Relaxed crystal structures

CaCu3Fe2Sb2O12 (Pn-3), relaxed in r2SCAN+U:
{"group": "Pn-3", "origin": 2, "cell": {"a": 7.509}, "sites": [["Ca", "2a", 0.25, 0.25, 0.25], ["Cu", "6d", 0.25, 0.75, 0.75], ["Fe", "4b", 0, 0, 0], ["Sb", "4c", 0.5, 0.5, 0.5], ["O", "24h", 0.0551, 0.5745, 0.7524]]}
